Relaxed structures: F-43m ZnSe(110) on P4mm BaTiO3(110)

3 cells of ZnSe(110) on 3 of BaTiO3(110), with [1-1-2] along [1-11]; the film is strained by +1.2% and −0.4% in the plane and −0.3% along its normal. The learned potential PET-MAD placed the film on the substrate, for up to three pairs of terminations. DFT then relaxed up to 6 Å on each side of the interface, with the rest of the substrate held and the rest of the film rigid, and the same atoms of each slab alone.

The interface (21 Ba, 63 O, 30 Se, 21 Ti and 30 Zn atoms), relaxed in r2SCAN+rVV10:
165
Lattice="4.0379 5.6231 0 -8.0758 5.6231 0 0 0 53.76" pbc="T T F"
O -6.103 7.019 7.311
O -2.065 7.019 7.311
O 1.973 7.019 7.311
Ba -4.04 5.618 8.332
Ba -0.002 5.618 8.332
Ba -4.04 11.241 8.332
O -4.111 2.929 8.494
O -0.074 2.929 8.494
O -4.111 8.552 8.494
Ti -1.979 2.592 8.575
Ti -6.017 8.215 8.575
Ti -1.979 8.215 8.575
O -6.12 4.353 9.817
O -2.082 4.353 9.817
O 1.956 4.353 9.817
O -2.053 1.456 9.981
O -6.091 7.079 9.981
O -2.053 7.079 9.981
Ba 0.016 2.79 11.331
Ti -5.972 5.542 11.287
Ti -1.935 5.542 11.287
Ti 2.103 5.542 11.287
O -4.129 5.612 11.285
O -0.091 5.612 11.285
O 3.947 5.612 11.285
Ba -4.022 8.413 11.331
Ba 0.016 8.413 11.331
O -2.063 4.217 12.713
O 1.974 4.217 12.713
O -6.101 7.029 12.713
O -2.063 7.029 12.713
O 1.974 7.029 12.713
O -2.063 9.841 12.713
Ti -1.951 2.812 14.119
O -0.085 2.812 14.119
Ba -8.063 5.623 14.119
Ba -4.025 5.623 14.119
Ba 0.013 5.623 14.119
Ti -5.989 8.435 14.119
O -4.123 8.435 14.119
Ti -1.951 8.435 14.119
O -0.085 8.435 14.119
O -2.063 4.217 15.525
O 1.974 4.217 15.525
O -6.101 7.029 15.525
O -2.063 7.029 15.525
O 1.974 7.029 15.525
O -2.063 9.841 15.525
Ba -4.025 2.812 16.93
Ba 0.013 2.812 16.93
Ti -5.989 5.623 16.93
O -4.123 5.623 16.93
Ti -1.951 5.623 16.93
O -0.085 5.623 16.93
Ti 2.087 5.623 16.93
O 3.953 5.623 16.93
Ba -4.025 8.435 16.93
O -2.063 4.217 18.336
O 1.974 4.217 18.336
O -6.101 7.029 18.336
O -2.063 7.029 18.336
O 1.974 7.029 18.336
O -2.063 9.841 18.336
Ti -1.951 2.812 19.742
O -0.085 2.812 19.742
Ba -8.063 5.623 19.742
Ba -4.025 5.623 19.742
Ba 0.013 5.623 19.742
Ti -5.989 8.435 19.742
O -4.123 8.435 19.742
Ti -1.951 8.435 19.742
O -0.085 8.435 19.742
O -2.072 1.477 21.149
O -2.061 4.267 21.134
O -6.095 6.988 21.111
O 1.965 4.195 21.159
O -2.073 7.041 21.162
O -2.06 9.806 21.181
Ba -3.99 2.812 22.53
Ba 0.019 2.794 22.528
Ti -1.916 5.632 22.471
O -0.097 5.664 22.532
Ti -5.972 5.616 22.554
O -4.122 5.613 22.572
O 3.932 5.599 22.593
Ba -4.062 8.448 22.557
Ti 2.072 5.592 22.676
O -6.13 7.066 23.8
O -2.01 4.218 23.887
O 1.865 4.327 24.01
O -2.026 6.983 23.999
O -6.108 4.325 24.111
O 1.98 6.987 24.074
Ti -1.895 8.348 25.224
O -4.215 8.482 25.218
O -4.057 2.833 25.293
O -0.054 2.789 25.331
Ti -1.931 3.014 25.252
Ti -6.06 8.152 25.342
Ba 3.981 5.552 25.459
Ba -3.97 5.664 25.485
Ba 0.027 5.655 25.618
O -6.151 6.803 26.42
O -1.921 4.244 26.583
O -2.204 7.605 26.807
Se -5.306 9.227 28.197
Se 1.401 7.186 28.27
Zn -3.317 7.667 28.399
Zn -2.256 3.989 28.495
Se -4.178 5.394 28.598
Zn 3.14 5.786 29.05
Zn 1.447 3.153 30.25
Se -0.633 4.448 30.288
Zn 0.004 6.809 30.309
Se -1.993 8.207 30.392
Se -7.285 6.424 30.532
Zn -5.359 4.905 30.564
Zn -1.925 4.003 32.344
Se 1.357 7.29 32.33
Se -5.34 9.176 32.333
Zn 3.369 5.914 32.441
Zn -3.321 7.763 32.382
Se -3.939 5.406 32.455
Zn 1.398 3.083 34.367
Se -0.617 4.479 34.367
Zn -5.332 4.958 34.367
Se -7.347 6.353 34.367
Zn 0.052 6.832 34.367
Se -1.963 8.228 34.367
Zn -1.967 4.021 36.356
Se -3.982 5.416 36.357
Zn 3.417 5.895 36.356
Se 1.402 7.29 36.357
Zn -3.313 7.769 36.356
Se -5.328 9.165 36.357
Zn 1.398 3.083 38.346
Se -0.617 4.479 38.346
Zn -5.332 4.958 38.346
Se -7.347 6.353 38.346
Zn 0.052 6.832 38.346
Se -1.963 8.228 38.346
Zn -1.967 4.021 40.336
Se -3.982 5.416 40.336
Zn 3.417 5.895 40.336
Se 1.402 7.29 40.336
Zn -3.313 7.769 40.336
Se -5.328 9.165 40.336
Zn 1.388 3.079 42.298
Se -0.634 4.474 42.34
Zn -5.342 4.953 42.298
Se -7.363 6.349 42.34
Zn 0.042 6.828 42.298
Se -1.979 8.223 42.34
Se -3.98 5.419 44.291
Se 1.404 7.293 44.291
Se -5.326 9.168 44.291
Zn -1.958 4.023 44.387
Zn 3.426 5.897 44.387
Zn -3.304 7.771 44.387
Zn 1.005 2.952 45.813
Zn -5.725 4.826 45.813
Zn -0.341 6.701 45.813
Se -0.734 4.445 46.443
Se -7.464 6.319 46.443
Se -2.08 8.194 46.443

The strained slab of F-43m ZnSe(110) alone (30 Se and 30 Zn atoms), relaxed in r2SCAN+rVV10:
60
Lattice="4.0379 5.6231 0 -8.0758 5.6231 0 0 0 32" pbc="T T F"
Se -4.079 5.381 6.909
Se 1.303 7.254 6.906
Se -5.427 9.13 6.906
Zn -2.344 3.887 7.538
Zn 3.039 5.762 7.538
Zn -3.691 7.637 7.539
Zn 1.425 3.089 8.965
Zn -5.305 4.963 8.966
Zn 0.08 6.837 8.965
Se -0.599 4.483 9.062
Se -7.328 6.358 9.062
Se -1.944 8.231 9.062
Se -3.983 5.415 11.013
Se 1.402 7.289 11.013
Se -5.329 9.163 11.013
Zn -1.96 4.021 11.056
Zn 3.425 5.895 11.056
Zn -3.306 7.77 11.056
Zn 1.418 3.086 13.018
Se -0.597 4.482 13.018
Zn -5.312 4.961 13.018
Se -7.327 6.356 13.018
Zn 0.072 6.835 13.018
Se -1.943 8.231 13.018
Zn -1.947 4.024 15.008
Se -3.962 5.419 15.008
Zn 3.437 5.898 15.008
Se 1.422 7.293 15.008
Zn -3.293 7.772 15.008
Se -5.308 9.168 15.008
Zn 1.418 3.086 16.997
Se -0.597 4.482 16.997
Zn -5.312 4.961 16.997
Se -7.327 6.356 16.997
Zn 0.072 6.835 16.997
Se -1.943 8.231 16.997
Zn -1.947 4.024 18.987
Se -3.962 5.419 18.987
Zn 3.437 5.898 18.987
Se 1.422 7.293 18.987
Zn -3.293 7.772 18.987
Se -5.308 9.168 18.987
Zn 1.407 3.082 20.95
Zn -5.322 4.956 20.95
Zn 0.062 6.831 20.95
Se -0.614 4.477 20.991
Se -7.344 6.352 20.991
Se -1.96 8.226 20.991
Se -3.96 5.422 22.942
Se 1.424 7.296 22.942
Se -5.306 9.171 22.942
Zn -1.938 4.026 23.038
Zn 3.446 5.9 23.038
Zn -3.284 7.774 23.038
Zn 1.024 2.955 24.464
Zn -5.705 4.829 24.464
Zn -0.322 6.704 24.464
Se -0.714 4.448 25.094
Se -7.444 6.322 25.094
Se -2.06 8.197 25.094
